Relaxed crystal structures

Rb6MgCl8 (Fm-3m), relaxed in r2SCAN:
{"group": "Fm-3m", "cell": {"a": 12.954}, "sites": [["Rb", "24d", 0, 0.25, 0.25], ["Mg", "4a", 0, 0, 0], ["Cl", "8c", 0.25, 0.25, 0.25], ["Cl", "24e", 0.1987, 0, 0]]}

Ag6HgBr8 (Fm-3m), relaxed in r2SCAN:
{"group": "Fm-3m", "cell": {"a": 11.56}, "sites": [["Ag", "24d", 0, 0.25, 0.25], ["Hg", "4a", 0, 0, 0], ["Br", "8c", 0.25, 0.25, 0.25], ["Br", "24e", 0.2455, 0, 0]]}
